Relaxed crystal structures

Li11CuMo6O24 (P1), relaxed in HSE06:
{"group": "P1", "cell": {"a": 8.929, "b": 8.911, "c": 8.91, "alpha": 107.88, "beta": 107.96, "gamma": 107.83}, "sites": [["Cu", "1a", 0.4366, 0.6124, 0.2141], ["Li", "1a", 0.2021, 0.4315, 0.6076], ["Li", "1a", 0.6076, 0.201, 0.4314], ["Li", "1a", 0.5689, 0.3931, 0.7961], ["Li", "1a", 0.7972, 0.5637, 0.3942], ["Li", "1a", 0.3917, 0.8002, 0.571], ["Li", "1a", 0.1043, 0.2791, 0.8756], ["Li", "1a", 0.871, 0.1037, 0.277], ["Li", "1a", 0.2767, 0.8728, 0.1051], ["Li", "1a", 0.8932, 0.7223, 0.1272], ["Li", "1a", 0.1265, 0.8949, 0.7225], ["Li", "1a", 0.7223, 0.1281, 0.8945], ["Mo", "1a", 0.7681, 0.9461, 0.54], ["Mo", "1a", 0.5373, 0.7673, 0.9433], ["Mo", "1a", 0.9464, 0.5368, 0.768], ["Mo", "1a", 0.2334, 0.0552, 0.4625], ["Mo", "1a", 0.4628, 0.2308, 0.0532], ["Mo", "1a", 0.0495, 0.4622, 0.2349], ["O", "1a", 0.75, 0.0705, 0.4223], ["O", "1a", 0.4221, 0.7532, 0.0705], ["O", "1a", 0.0742, 0.4229, 0.7519], ["O", "1a", 0.2489, 0.9288, 0.5782], ["O", "1a", 0.5763, 0.2494, 0.9255], ["O", "1a", 0.9212, 0.5755, 0.2487], ["O", "1a", 0.692, 0.7244, 0.3939], ["O", "1a", 0.3866, 0.6821, 0.7225], ["O", "1a", 0.7259, 0.3862, 0.6826], ["O", "1a", 0.3178, 0.2764, 0.6117], ["O", "1a", 0.6128, 0.3141, 0.2743], ["O", "1a", 0.2704, 0.6153, 0.3247], ["O", "1a", 0.9878, 0.0318, 0.6938], ["O", "1a", 0.6894, 0.9873, 0.0265], ["O", "1a", 0.0283, 0.6885, 0.9884], ["O", "1a", 0.0136, 0.9726, 0.3101], ["O", "1a", 0.312, 0.0103, 0.9701], ["O", "1a", 0.9702, 0.3112, 0.0147], ["O", "1a", 0.3442, 0.3555, 0.0381], ["O", "1a", 0.034, 0.3469, 0.3621], ["O", "1a", 0.361, 0.0391, 0.3481], ["O", "1a", 0.6522, 0.6394, 0.9581], ["O", "1a", 0.9618, 0.652, 0.6408], ["O", "1a", 0.6387, 0.9594, 0.6528]]}

Li12PtMo5O24 (P1), relaxed in HSE06:
{"group": "P1", "cell": {"a": 8.636, "b": 8.976, "c": 8.794, "alpha": 108.83, "beta": 105.4, "gamma": 108.15}, "sites": [["Li", "1a", 0.4316, 0.6074, 0.2033], ["Li", "1a", 0.2068, 0.4239, 0.6121], ["Li", "1a", 0.5877, 0.1868, 0.4534], ["Li", "1a", 0.5597, 0.3745, 0.8196], ["Li", "1a", 0.7844, 0.5533, 0.4136], ["Li", "1a", 0.4256, 0.7884, 0.5656], ["Li", "1a", 0.1092, 0.2759, 0.8755], ["Li", "1a", 0.8709, 0.0957, 0.2657], ["Li", "1a", 0.2627, 0.8619, 0.1169], ["Li", "1a", 0.8758, 0.6986, 0.1519], ["Li", "1a", 0.1252, 0.8817, 0.7467], ["Li", "1a", 0.7336, 0.1104, 0.878], ["Pt", "1a", 0.8007, 0.9436, 0.5067], ["Mo", "1a", 0.5389, 0.7545, 0.9448], ["Mo", "1a", 0.9365, 0.5276, 0.7816], ["Mo", "1a", 0.2118, 0.0361, 0.4964], ["Mo", "1a", 0.4577, 0.2242, 0.0726], ["Mo", "1a", 0.0557, 0.4524, 0.2421], ["O", "1a", 0.7419, 0.0767, 0.411], ["O", "1a", 0.416, 0.75, 0.0747], ["O", "1a", 0.0719, 0.4194, 0.7567], ["O", "1a", 0.2611, 0.9144, 0.6038], ["O", "1a", 0.5822, 0.2326, 0.9453], ["O", "1a", 0.9199, 0.5595, 0.2709], ["O", "1a", 0.6751, 0.7095, 0.3821], ["O", "1a", 0.3963, 0.6677, 0.7228], ["O", "1a", 0.7142, 0.3738, 0.6974], ["O", "1a", 0.3072, 0.2577, 0.6432], ["O", "1a", 0.5984, 0.3057, 0.2947], ["O", "1a", 0.2747, 0.6093, 0.3204], ["O", "1a", 1.012, 0.0346, 0.693], ["O", "1a", 0.6999, 0.9688, 0.021], ["O", "1a", 0.0156, 0.6751, 1.004], ["O", "1a", -0.027, 0.9438, 0.3581], ["O", "1a", 0.297, 0.0078, 0.9908], ["O", "1a", 0.9752, 0.3081, 0.0195], ["O", "1a", 0.3493, 0.3574, 0.0518], ["O", "1a", 0.0505, 0.331, 0.3648], ["O", "1a", 0.3219, 0.0244, 0.3566], ["O", "1a", 0.6461, 0.6216, 0.9704], ["O", "1a", 0.9503, 0.6463, 0.6573], ["O", "1a", 0.66, 0.9584, 0.6381]]}

Li12WMo5O24 (P1), relaxed in HSE06:
{"group": "P1", "cell": {"a": 8.886, "b": 8.891, "c": 8.894, "alpha": 107.88, "beta": 107.83, "gamma": 107.85}, "sites": [["Li", "1a", 0.4316, 0.6074, 0.2033], ["Li", "1a", 0.2027, 0.4325, 0.6079], ["Li", "1a", 0.6066, 0.2049, 0.4314], ["Li", "1a", 0.5681, 0.3936, 0.7973], ["Li", "1a", 0.7964, 0.5689, 0.3925], ["Li", "1a", 0.3923, 0.7978, 0.5697], ["Li", "1a", 0.1061, 0.2787, 0.8732], ["Li", "1a", 0.8714, 0.1073, 0.2776], ["Li", "1a", 0.277, 0.8734, 0.1061], ["Li", "1a", 0.894, 0.7237, 0.1282], ["Li", "1a", 0.1281, 0.8961, 0.7238], ["Li", "1a", 0.7221, 0.1282, 0.8952], ["W", "1a", 0.7667, 0.9469, 0.537], ["Mo", "1a", 0.5363, 0.7675, 0.9462], ["Mo", "1a", 0.9451, 0.5381, 0.767], ["Mo", "1a", 0.2327, 0.0554, 0.464], ["Mo", "1a", 0.4632, 0.2342, 0.0548], ["Mo", "1a", 0.0546, 0.4642, 0.2338], ["O", "1a", 0.7491, 0.0761, 0.4218], ["O", "1a", 0.4219, 0.7507, 0.0742], ["O", "1a", 0.0728, 0.4234, 0.7504], ["O", "1a", 0.2501, 0.9276, 0.5783], ["O", "1a", 0.5778, 0.2512, 0.927], ["O", "1a", 0.9268, 0.5788, 0.2505], ["O", "1a", 0.6817, 0.7236, 0.3852], ["O", "1a", 0.3858, 0.683, 0.7251], ["O", "1a", 0.7238, 0.3879, 0.6825], ["O", "1a", 0.3173, 0.2766, 0.6144], ["O", "1a", 0.6135, 0.3189, 0.2759], ["O", "1a", 0.2759, 0.6146, 0.3183], ["O", "1a", 0.9894, 0.0303, 0.6906], ["O", "1a", 0.6884, 0.9881, 0.0286], ["O", "1a", 0.0276, 0.6903, 0.9875], ["O", "1a", 0.0115, 0.9727, 0.3128], ["O", "1a", 0.3114, 0.0135, 0.9724], ["O", "1a", 0.9719, 0.3119, 0.0133], ["O", "1a", 0.3476, 0.3619, 0.0401], ["O", "1a", 0.0399, 0.349, 0.3617], ["O", "1a", 0.36, 0.0409, 0.3481], ["O", "1a", 0.6518, 0.6397, 0.9607], ["O", "1a", 0.96, 0.6535, 0.6393], ["O", "1a", 0.6379, 0.9609, 0.6535]]}

Li12OsMo5O24 (P1), relaxed in HSE06:
{"group": "P1", "cell": {"a": 8.66, "b": 8.969, "c": 8.837, "alpha": 108.97, "beta": 105.75, "gamma": 108.04}, "sites": [["Li", "1a", 0.4316, 0.6074, 0.2033], ["Li", "1a", 0.2014, 0.4272, 0.6118], ["Li", "1a", 0.5874, 0.1947, 0.4432], ["Li", "1a", 0.557, 0.3789, 0.8136], ["Li", "1a", 0.7852, 0.5577, 0.4075], ["Li", "1a", 0.4103, 0.7919, 0.5704], ["Li", "1a", 0.1077, 0.2775, 0.873], ["Li", "1a", 0.8644, 0.1007, 0.2741], ["Li", "1a", 0.2607, 0.8662, 0.1135], ["Li", "1a", 0.8754, 0.7057, 0.1489], ["Li", "1a", 0.122, 0.8874, 0.7411], ["Li", "1a", 0.7288, 0.1134, 0.8863], ["Os", "1a", 0.7887, 0.9443, 0.5165], ["Mo", "1a", 0.5338, 0.7585, 0.9468], ["Mo", "1a", 0.9335, 0.5316, 0.7774], ["Mo", "1a", 0.2112, 0.0416, 0.4885], ["Mo", "1a", 0.4572, 0.2266, 0.0663], ["Mo", "1a", 0.0546, 0.4547, 0.2409], ["O", "1a", 0.7377, 0.0769, 0.419], ["O", "1a", 0.4117, 0.75, 0.0753], ["O", "1a", 0.0679, 0.4221, 0.756], ["O", "1a", 0.2555, 0.9184, 0.5967], ["O", "1a", 0.5798, 0.2363, 0.9386], ["O", "1a", 0.921, 0.5649, 0.2657], ["O", "1a", 0.6797, 0.7148, 0.3767], ["O", "1a", 0.3898, 0.6733, 0.7252], ["O", "1a", 0.7107, 0.3778, 0.6918], ["O", "1a", 0.304, 0.2631, 0.6379], ["O", "1a", 0.6003, 0.3101, 0.288], ["O", "1a", 0.2757, 0.6096, 0.3224], ["O", "1a", 0.003, 0.0341, 0.693], ["O", "1a", 0.6934, 0.9749, 0.0261], ["O", "1a", 0.0122, 0.6806, -0.0008], ["O", "1a", 0.9758, 0.9523, 0.3543], ["O", "1a", 0.2987, 0.0093, 0.9854], ["O", "1a", 0.974, 0.3078, 0.019], ["O", "1a", 0.3473, 0.3586, 0.0473], ["O", "1a", 0.0442, 0.3356, 0.3648], ["O", "1a", 0.3251, 0.0309, 0.3529], ["O", "1a", 0.6429, 0.6263, 0.9683], ["O", "1a", 0.9488, 0.6489, 0.6526], ["O", "1a", 0.6565, 0.9524, 0.6438]]}

Li11InMo6O24 (P1), relaxed in HSE06:
{"group": "P1", "cell": {"a": 9.093, "b": 8.952, "c": 8.867, "alpha": 107.08, "beta": 108.43, "gamma": 108.82}, "sites": [["In", "1a", 0.4619, 0.4987, 0.4047], ["Li", "1a", 0.1978, 0.434, 0.6098], ["Li", "1a", 0.6123, 0.1919, 0.4332], ["Li", "1a", 0.5707, 0.3976, 0.7974], ["Li", "1a", 0.8103, 0.5665, 0.3942], ["Li", "1a", 0.3846, 0.814, 0.5768], ["Li", "1a", 0.1159, 0.2879, 0.8896], ["Li", "1a", 0.8699, 0.1055, 0.2735], ["Li", "1a", 0.2857, 0.8604, 0.1133], ["Li", "1a", 0.89, 0.727, 0.1196], ["Li", "1a", 0.1237, 0.8944, 0.7267], ["Li", "1a", 0.7213, 0.1294, 0.8914], ["Mo", "1a", 0.7724, 0.9465, 0.5455], ["Mo", "1a", 0.5367, 0.7684, 0.9419], ["Mo", "1a", 0.9491, 0.5331, 0.7707], ["Mo", "1a", 0.231, 0.0583, 0.461], ["Mo", "1a", 0.4667, 0.2174, 0.0493], ["Mo", "1a", 0.043, 0.4703, 0.2306], ["O", "1a", 0.7549, 0.0668, 0.4222], ["O", "1a", 0.4279, 0.751, 0.0682], ["O", "1a", 0.0738, 0.4211, 0.7533], ["O", "1a", 0.2397, 0.9314, 0.5783], ["O", "1a", 0.5719, 0.2456, 0.9168], ["O", "1a", 0.9151, 0.5793, 0.242], ["O", "1a", 0.7015, 0.7237, 0.4102], ["O", "1a", 0.3832, 0.6822, 0.7179], ["O", "1a", 0.7287, 0.3823, 0.6839], ["O", "1a", 0.3147, 0.2788, 0.6102], ["O", "1a", 0.621, 0.3077, 0.2742], ["O", "1a", 0.2627, 0.6253, 0.3248], ["O", "1a", 0.9892, 0.0365, 0.7052], ["O", "1a", 0.6879, 0.9913, 0.0257], ["O", "1a", 0.0316, 0.6849, 0.9916], ["O", "1a", 0.0146, 0.9771, 0.3043], ["O", "1a", 0.3193, -0.0042, 0.9671], ["O", "1a", 0.9678, 0.3192, 0.0112], ["O", "1a", 0.3463, 0.3349, 0.0512], ["O", "1a", 0.0314, 0.3539, 0.3588], ["O", "1a", 0.3613, 0.0428, 0.3524], ["O", "1a", 0.6517, 0.6428, 0.953], ["O", "1a", 0.9634, 0.649, 0.6424], ["O", "1a", 0.6375, 0.9543, 0.6496]]}

Li11AuMo6O24 (P1), relaxed in HSE06:
{"group": "P1", "cell": {"a": 9.049, "b": 8.982, "c": 8.891, "alpha": 107.5, "beta": 107.68, "gamma": 107.91}, "sites": [["Au", "1a", 0.4805, 0.6443, 0.3236], ["Li", "1a", 0.2037, 0.4344, 0.6088], ["Li", "1a", 0.6074, 0.203, 0.4316], ["Li", "1a", 0.5683, 0.3941, 0.7973], ["Li", "1a", 0.7981, 0.5539, 0.3945], ["Li", "1a", 0.3958, 0.8134, 0.581], ["Li", "1a", 0.1104, 0.2872, 0.8797], ["Li", "1a", 0.8708, 0.0976, 0.2708], ["Li", "1a", 0.2763, 0.8692, 0.1031], ["Li", "1a", 0.8866, 0.7218, 0.1266], ["Li", "1a", 0.1282, 0.8959, 0.7241], ["Li", "1a", 0.7199, 0.1279, 0.8974], ["Mo", "1a", 0.7799, 0.9563, 0.5469], ["Mo", "1a", 0.5367, 0.7665, 0.9399], ["Mo", "1a", 0.9466, 0.5377, 0.7689], ["Mo", "1a", 0.2344, 0.0568, 0.4601], ["Mo", "1a", 0.4591, 0.225, 0.0489], ["Mo", "1a", 0.0353, 0.4538, 0.2274], ["O", "1a", 0.7594, 0.0788, 0.4297], ["O", "1a", 0.4198, 0.7568, 0.0614], ["O", "1a", 0.0728, 0.425, 0.7519], ["O", "1a", 0.248, 0.9318, 0.5779], ["O", "1a", 0.5721, 0.2441, 0.9205], ["O", "1a", 0.9058, 0.5614, 0.2373], ["O", "1a", 0.7364, 0.7405, 0.3978], ["O", "1a", 0.3909, 0.6826, 0.7177], ["O", "1a", 0.7289, 0.3899, 0.6834], ["O", "1a", 0.3163, 0.2758, 0.6056], ["O", "1a", 0.6069, 0.3116, 0.2713], ["O", "1a", 0.2503, 0.6146, 0.3174], ["O", "1a", 0.9946, 0.0427, 0.6993], ["O", "1a", 0.6902, 0.9844, 0.0249], ["O", "1a", 0.0251, 0.6856, 0.9884], ["O", "1a", 0.0187, 0.9747, 0.3076], ["O", "1a", 0.3119, 0.0066, 0.968], ["O", "1a", 0.9642, 0.3057, 0.0114], ["O", "1a", 0.339, 0.3423, 0.0296], ["O", "1a", 0.026, 0.3429, 0.3585], ["O", "1a", 0.3627, 0.0391, 0.348], ["O", "1a", 0.6477, 0.6375, 0.9596], ["O", "1a", 0.964, 0.6535, 0.6421], ["O", "1a", 0.6548, 0.9724, 0.6628]]}

Li12Mo6O23Se (P1), relaxed in HSE06:
{"group": "P1", "cell": {"a": 9.067, "b": 8.947, "c": 8.889, "alpha": 105.76, "beta": 107.74, "gamma": 109.35}, "sites": [["Li", "1a", 0.4, 0.597, 0.163], ["Li", "1a", 0.2182, 0.4382, 0.5978], ["Li", "1a", 0.6248, 0.197, 0.4223], ["Li", "1a", 0.583, 0.4039, 0.7752], ["Li", "1a", 0.8359, 0.5284, 0.3876], ["Li", "1a", 0.4044, 0.8131, 0.5548], ["Li", "1a", 0.1173, 0.2783, 0.8789], ["Li", "1a", 0.886, 0.1065, 0.2649], ["Li", "1a", 0.2933, 0.8744, 0.0942], ["Li", "1a", 0.9058, 0.7304, 0.1098], ["Li", "1a", 0.1359, 0.9006, 0.7111], ["Li", "1a", 0.7312, 0.1527, 0.8979], ["Mo", "1a", 0.7811, 0.9701, 0.5595], ["Mo", "1a", 0.551, 0.7736, 0.93], ["Mo", "1a", 0.972, 0.5364, 0.7624], ["Mo", "1a", 0.2474, 0.0626, 0.4436], ["Mo", "1a", 0.4714, 0.2349, 0.043], ["Mo", "1a", 0.0573, 0.4732, 0.2216], ["O", "1a", 0.7668, 0.0647, 0.4103], ["O", "1a", 0.4316, 0.7502, 0.0523], ["O", "1a", 0.0949, 0.4211, 0.7518], ["O", "1a", 0.2546, 0.936, 0.5629], ["O", "1a", 0.5802, 0.2639, 0.913], ["O", "1a", 0.9258, 0.5781, 0.2302], ["Se", "1a", 0.652, 0.6701, 0.4319], ["O", "1a", 0.4053, 0.6947, 0.7119], ["O", "1a", 0.75, 0.3909, 0.6705], ["O", "1a", 0.3321, 0.2818, 0.586], ["O", "1a", 0.626, 0.2993, 0.2543], ["O", "1a", 0.2706, 0.63, 0.2991], ["O", "1a", 0.9969, 0.0426, 0.7041], ["O", "1a", 0.7015, 0.9939, 0.0155], ["O", "1a", 0.0452, 0.6865, 0.9763], ["O", "1a", 0.0326, 0.9822, 0.2896], ["O", "1a", 0.321, 0.015, 0.9565], ["O", "1a", 0.9805, 0.3218, 0.008], ["O", "1a", 0.3554, 0.3587, 0.0397], ["O", "1a", 0.0436, 0.3615, 0.3563], ["O", "1a", 0.3767, 0.0427, 0.334], ["O", "1a", 0.6638, 0.6478, 0.9444], ["O", "1a", 1.0018, 0.6501, 0.6333], ["O", "1a", 0.6549, 0.0141, 0.6626]]}

Li12Mo5PoO24 (P1), relaxed in HSE06:
{"group": "P1", "cell": {"a": 8.886, "b": 8.924, "c": 8.931, "alpha": 107.98, "beta": 107.55, "gamma": 107.95}, "sites": [["Li", "1a", 0.4316, 0.6074, 0.2033], ["Li", "1a", 0.2027, 0.4319, 0.6134], ["Li", "1a", 0.6005, 0.21, 0.4383], ["Li", "1a", 0.5674, 0.3936, 0.8049], ["Li", "1a", 0.8012, 0.566, 0.3992], ["Li", "1a", 0.3957, 0.7951, 0.573], ["Li", "1a", 0.112, 0.2856, 0.8809], ["Li", "1a", 0.8752, 0.1083, 0.2759], ["Li", "1a", 0.2774, 0.8753, 0.1127], ["Li", "1a", 0.8913, 0.7215, 0.1369], ["Li", "1a", 0.1355, 0.8943, 0.7319], ["Li", "1a", 0.7263, 0.1307, 0.9015], ["Po", "1a", 0.7748, 0.9507, 0.5356], ["Mo", "1a", 0.5371, 0.768, 0.9499], ["Mo", "1a", 0.9441, 0.5403, 0.7736], ["Mo", "1a", 0.2302, 0.0541, 0.4738], ["Mo", "1a", 0.4651, 0.2361, 0.0617], ["Mo", "1a", 0.0595, 0.4652, 0.239], ["O", "1a", 0.7475, 0.0913, 0.4141], ["O", "1a", 0.4224, 0.7531, 0.078], ["O", "1a", 0.0716, 0.4257, 0.7561], ["O", "1a", 0.255, 0.9261, 0.5849], ["O", "1a", 0.5817, 0.2537, 0.936], ["O", "1a", 0.9312, 0.5781, 0.2579], ["O", "1a", 0.6784, 0.7081, 0.3725], ["O", "1a", 0.3863, 0.6821, 0.7301], ["O", "1a", 0.723, 0.3908, 0.6897], ["O", "1a", 0.3167, 0.2749, 0.6236], ["O", "1a", 0.6131, 0.3205, 0.282], ["O", "1a", 0.2796, 0.6168, 0.3216], ["O", "1a", 0.0152, 0.0432, 0.7041], ["O", "1a", 0.6906, 0.9869, 0.0304], ["O", "1a", 0.0262, 0.6915, -0.0069], ["O", "1a", 1.0062, 0.9697, 0.3279], ["O", "1a", 0.3142, 0.0156, 0.9798], ["O", "1a", 0.9759, 0.3143, 0.019], ["O", "1a", 0.3497, 0.363, 0.0456], ["O", "1a", 0.047, 0.3494, 0.3656], ["O", "1a", 0.3529, 0.0423, 0.3527], ["O", "1a", 0.6512, 0.6399, 0.9654], ["O", "1a", 0.96, 0.6559, 0.6468], ["O", "1a", 0.6365, 0.9626, 0.664]]}

Li12UMo5O24 (P1), relaxed in HSE06:
{"group": "P1", "cell": {"a": 8.885, "b": 8.81, "c": 9.017, "alpha": 109.19, "beta": 105.38, "gamma": 109.34}, "sites": [["Li", "1a", 0.4316, 0.6074, 0.2033], ["Li", "1a", 0.172, 0.409, 0.5835], ["Li", "1a", 0.5485, 0.1749, 0.3964], ["Li", "1a", 0.5358, 0.3701, 0.783], ["Li", "1a", 0.7694, 0.559, 0.3855], ["Li", "1a", 0.4005, 0.7954, 0.5573], ["Li", "1a", 0.0916, 0.2553, 0.8808], ["Li", "1a", 0.8197, 0.0965, 0.2391], ["Li", "1a", 0.238, 0.8386, 0.0782], ["Li", "1a", 0.8454, 0.6893, 0.1181], ["Li", "1a", 0.1118, 0.8638, 0.7163], ["Li", "1a", 0.7009, 0.1126, 0.874], ["U", "1a", 0.7934, 0.9805, 0.5213], ["Mo", "1a", 0.5038, 0.7426, 0.9189], ["Mo", "1a", 0.902, 0.488, 0.7354], ["Mo", "1a", 0.196, 0.0321, 0.4563], ["Mo", "1a", 0.4416, 0.2165, 0.0431], ["Mo", "1a", 0.0388, 0.4534, 0.2276], ["O", "1a", 0.6722, 0.0364, 0.3564], ["O", "1a", 0.3754, 0.711, 0.0338], ["O", "1a", -0.0043, 0.3334, 0.6984], ["O", "1a", 0.2306, 0.9074, 0.5644], ["O", "1a", 0.5611, 0.2424, 0.919], ["O", "1a", 0.9139, 0.5707, 0.2479], ["O", "1a", 0.6695, 0.7138, 0.3678], ["O", "1a", 0.3637, 0.6567, 0.7009], ["O", "1a", 0.6748, 0.3599, 0.6496], ["O", "1a", 0.2925, 0.2594, 0.6085], ["O", "1a", 0.585, 0.3008, 0.2592], ["O", "1a", 0.26, 0.6055, 0.3068], ["O", "1a", -0.0217, -0.0042, 0.7009], ["O", "1a", 0.6544, 0.9715, 0.0037], ["O", "1a", -0.0135, 0.6413, -0.0462], ["O", "1a", 0.9666, 0.9602, 0.3405], ["O", "1a", 0.2892, -0.0124, 0.9568], ["O", "1a", 0.9555, 0.297, 0.0099], ["O", "1a", 0.3279, 0.3446, 0.0345], ["O", "1a", 0.0167, 0.331, 0.3479], ["O", "1a", 0.2963, 0.0122, 0.3133], ["O", "1a", 0.6244, 0.6219, 0.9397], ["O", "1a", 0.9467, 0.6093, 0.6206], ["O", "1a", 0.6334, 0.9754, 0.6397]]}

Li11RhMo6O24 (P1), relaxed in HSE06:
{"group": "P1", "cell": {"a": 9.129, "b": 8.918, "c": 8.809, "alpha": 107.74, "beta": 108.17, "gamma": 108.1}, "sites": [["Rh", "1a", 0.464, 0.6422, 0.2796], ["Li", "1a", 0.199, 0.4322, 0.6086], ["Li", "1a", 0.6093, 0.1979, 0.4329], ["Li", "1a", 0.5701, 0.3934, 0.796], ["Li", "1a", 0.8009, 0.557, 0.3923], ["Li", "1a", 0.3843, 0.8059, 0.5748], ["Li", "1a", 0.1109, 0.283, 0.8808], ["Li", "1a", 0.8734, 0.1026, 0.2723], ["Li", "1a", 0.2778, 0.8701, 0.1067], ["Li", "1a", 0.8864, 0.7232, 0.13], ["Li", "1a", 0.1209, 0.8961, 0.7234], ["Li", "1a", 0.7154, 0.1191, 0.8816], ["Mo", "1a", 0.7742, 0.9444, 0.5322], ["Mo", "1a", 0.5353, 0.7665, 0.9447], ["Mo", "1a", 0.9466, 0.5352, 0.7707], ["Mo", "1a", 0.2346, 0.059, 0.4615], ["Mo", "1a", 0.4634, 0.2304, 0.0524], ["Mo", "1a", 0.0341, 0.4549, 0.2247], ["O", "1a", 0.7601, 0.0787, 0.4253], ["O", "1a", 0.4289, 0.7579, 0.0796], ["O", "1a", 0.074, 0.4248, 0.7547], ["O", "1a", 0.2431, 0.9321, 0.5792], ["O", "1a", 0.5702, 0.2406, 0.9181], ["O", "1a", 0.9002, 0.557, 0.2304], ["O", "1a", 0.7368, 0.7371, 0.3766], ["O", "1a", 0.3822, 0.6819, 0.7227], ["O", "1a", 0.7295, 0.3847, 0.6862], ["O", "1a", 0.3187, 0.2809, 0.6116], ["O", "1a", 0.6132, 0.3122, 0.2755], ["O", "1a", 0.2455, 0.622, 0.3181], ["O", "1a", 0.9864, 0.0347, 0.6998], ["O", "1a", 0.6859, 0.9856, 0.0235], ["O", "1a", 0.0286, 0.688, 0.9935], ["O", "1a", 0.0202, 0.9786, 0.3047], ["O", "1a", 0.3103, 0.0121, 0.9715], ["O", "1a", 0.9627, 0.3015, 0.0048], ["O", "1a", 0.3548, 0.362, 0.0428], ["O", "1a", 0.0291, 0.3461, 0.3603], ["O", "1a", 0.364, 0.0411, 0.3519], ["O", "1a", 0.6477, 0.6391, 0.9564], ["O", "1a", 0.9603, 0.651, 0.6421], ["O", "1a", 0.6351, 0.9408, 0.6359]]}

Li11GaMo6O24 (P1), relaxed in HSE06:
{"group": "P1", "cell": {"a": 9.206, "b": 8.846, "c": 8.762, "alpha": 104.67, "beta": 109.17, "gamma": 108.95}, "sites": [["Ga", "1a", 0.432, 0.5532, 0.2435], ["Li", "1a", 0.2016, 0.4338, 0.6122], ["Li", "1a", 0.6069, 0.204, 0.427], ["Li", "1a", 0.5727, 0.3927, 0.7881], ["Li", "1a", 0.7902, 0.5612, 0.3839], ["Li", "1a", 0.3862, 0.8131, 0.581], ["Li", "1a", 0.1052, 0.2768, 0.8807], ["Li", "1a", 0.8739, 0.1078, 0.2801], ["Li", "1a", 0.284, 0.8525, 0.1133], ["Li", "1a", 0.8939, 0.7327, 0.1166], ["Li", "1a", 0.1242, 0.8949, 0.724], ["Li", "1a", 0.7337, 0.1211, 0.8949], ["Mo", "1a", 0.7757, 0.9542, 0.5501], ["Mo", "1a", 0.5342, 0.7603, 0.9533], ["Mo", "1a", 0.9475, 0.535, 0.7652], ["Mo", "1a", 0.2368, 0.0634, 0.4544], ["Mo", "1a", 0.4654, 0.2013, 0.024], ["Mo", "1a", 0.0351, 0.4728, 0.2349], ["O", "1a", 0.7595, 0.086, 0.4322], ["O", "1a", 0.4312, 0.7291, 0.0896], ["O", "1a", 0.0731, 0.4239, 0.7549], ["O", "1a", 0.2461, 0.9415, 0.584], ["O", "1a", 0.586, 0.2288, 0.9053], ["O", "1a", 0.8948, 0.5679, 0.2275], ["O", "1a", 0.7118, 0.7423, 0.4022], ["O", "1a", 0.3819, 0.6843, 0.7342], ["O", "1a", 0.7299, 0.3873, 0.6789], ["O", "1a", 0.3229, 0.2839, 0.5938], ["O", "1a", 0.6004, 0.3105, 0.2538], ["O", "1a", 0.2441, 0.6421, 0.3307], ["O", "1a", 0.9871, 0.0352, 0.7112], ["O", "1a", 0.6846, 0.9802, 0.0347], ["O", "1a", 0.0278, 0.6853, 0.9833], ["O", "1a", 0.0213, 0.9832, 0.2998], ["O", "1a", 0.3274, -0.0191, 0.9623], ["O", "1a", 0.9784, 0.323, 0.0236], ["O", "1a", 0.3382, 0.3084, -0.0242], ["O", "1a", 0.025, 0.3572, 0.3698], ["O", "1a", 0.363, 0.039, 0.3454], ["O", "1a", 0.6477, 0.6348, 0.9565], ["O", "1a", 0.9618, 0.6513, 0.6315], ["O", "1a", 0.6386, 0.9475, 0.6512]]}

Li11CuMo6O24 (P1), relaxed in HSE06:
{"group": "P1", "cell": {"a": 8.818, "b": 9.031, "c": 9.011, "alpha": 109.29, "beta": 107.51, "gamma": 106.9}, "sites": [["Cu", "1a", 0.549, 0.5291, 0.6247], ["Li", "1a", 0.1873, 0.4181, 0.5993], ["Li", "1a", 0.6031, 0.2011, 0.4173], ["Li", "1a", 0.5563, 0.3827, 0.8322], ["Li", "1a", 0.7926, 0.5682, 0.3846], ["Li", "1a", 0.4012, 0.7973, 0.5595], ["Li", "1a", 0.1073, 0.2946, 0.8758], ["Li", "1a", 0.8713, 0.1, 0.2749], ["Li", "1a", 0.27, 0.8807, 0.0983], ["Li", "1a", 0.8955, 0.7212, 0.1445], ["Li", "1a", 0.1286, 0.9144, 0.7257], ["Li", "1a", 0.7331, 0.1201, 0.8979], ["Mo", "1a", 0.7734, 0.9568, 0.536], ["Mo", "1a", 0.5427, 0.7562, 0.9353], ["Mo", "1a", 0.9371, 0.5531, 0.759], ["Mo", "1a", 0.2378, 0.0548, 0.468], ["Mo", "1a", 0.4591, 0.2351, 0.0539], ["Mo", "1a", 0.0532, 0.4558, 0.2368], ["O", "1a", 0.7428, 0.0718, 0.4125], ["O", "1a", 0.3948, 0.7531, 0.0221], ["O", "1a", 0.0506, 0.4241, 0.7391], ["O", "1a", 0.2586, 0.9319, 0.5813], ["O", "1a", 0.5866, 0.2374, 0.9356], ["O", "1a", 0.9251, 0.5727, 0.2503], ["O", "1a", 0.7128, 0.7421, 0.4027], ["O", "1a", 0.4208, 0.6548, 0.6965], ["O", "1a", 0.7014, 0.4182, 0.66], ["O", "1a", 0.3229, 0.2777, 0.6178], ["O", "1a", 0.5993, 0.3287, 0.2806], ["O", "1a", 0.2704, 0.6034, 0.3282], ["O", "1a", 0.9967, 0.0513, 0.689], ["O", "1a", 0.6985, 0.9707, 0.0208], ["O", "1a", 0.0148, 0.6971, 0.9786], ["O", "1a", 0.0168, 0.9718, 0.3188], ["O", "1a", 0.3014, 0.021, 0.9742], ["O", "1a", 0.9769, 0.3082, 0.0154], ["O", "1a", 0.3478, 0.3551, 0.0109], ["O", "1a", 0.0323, 0.3392, 0.3595], ["O", "1a", 0.3614, 0.0374, 0.3484], ["O", "1a", 0.6511, 0.6322, 0.9878], ["O", "1a", 0.9743, 0.6701, 0.6438], ["O", "1a", 0.6434, 0.9666, 0.6515]]}
